Relaxed surfaces of HgF2 (Fm-3m)

Miller indices refer to the conventional cell with roughly a = 5.5 Å. A slab's termination, or an adsorbate's site, needn't be the most stable one. Unless it was free, the lattice is the bulk crystal's, which may come from another functional.

A (110) slab (32 F and 16 Hg atoms), relaxed in r2SCAN:
48
Lattice="3.9225 0 0 0 11.0945 0 0 0 29.83" pbc="T T F"
F 2.424 4.194 6.806
F 1.52 6.888 6.806
Hg 0.011 5.541 6.903
F 3.701 1.497 8.854
F 0.243 9.585 8.854
Hg 2.051 2.793 8.953
F 0.422 4.171 8.953
F 3.522 6.912 8.953
Hg 1.893 8.289 8.953
Hg 0.011 11.088 10.819
F 1.842 1.348 10.909
F 2.102 9.735 10.909
F 2.181 4.173 10.996
Hg 0.011 5.541 11.027
F 1.763 6.91 10.996
F 3.888 1.379 12.867
Hg 1.995 2.742 12.926
Hg 1.949 8.34 12.926
F 0.056 9.703 12.867
F 0.113 4.134 12.976
F 3.831 6.948 12.976
Hg 0.011 11.088 14.834
F 1.999 1.373 14.861
F 1.999 4.162 14.915
Hg 0.011 5.541 14.942
F 1.945 6.92 14.915
F 1.945 9.709 14.861
F 0.113 1.401 16.8
Hg 1.995 2.793 16.849
Hg 1.949 8.289 16.849
F 3.831 9.681 16.8
F 3.888 4.156 16.908
F 0.056 6.926 16.908
Hg 0.011 11.088 18.748
F 2.181 1.362 18.779
F 1.763 9.72 18.779
F 1.842 4.187 18.867
F 2.102 6.895 18.867
Hg 0.011 5.541 18.956
F 0.422 1.364 20.823
Hg 2.051 2.742 20.823
Hg 1.893 8.341 20.823
F 3.522 9.718 20.823
F 3.701 4.037 20.922
F 0.243 7.045 20.922
Hg 0.011 11.088 22.873
F 2.424 1.341 22.969
F 1.52 9.741 22.969
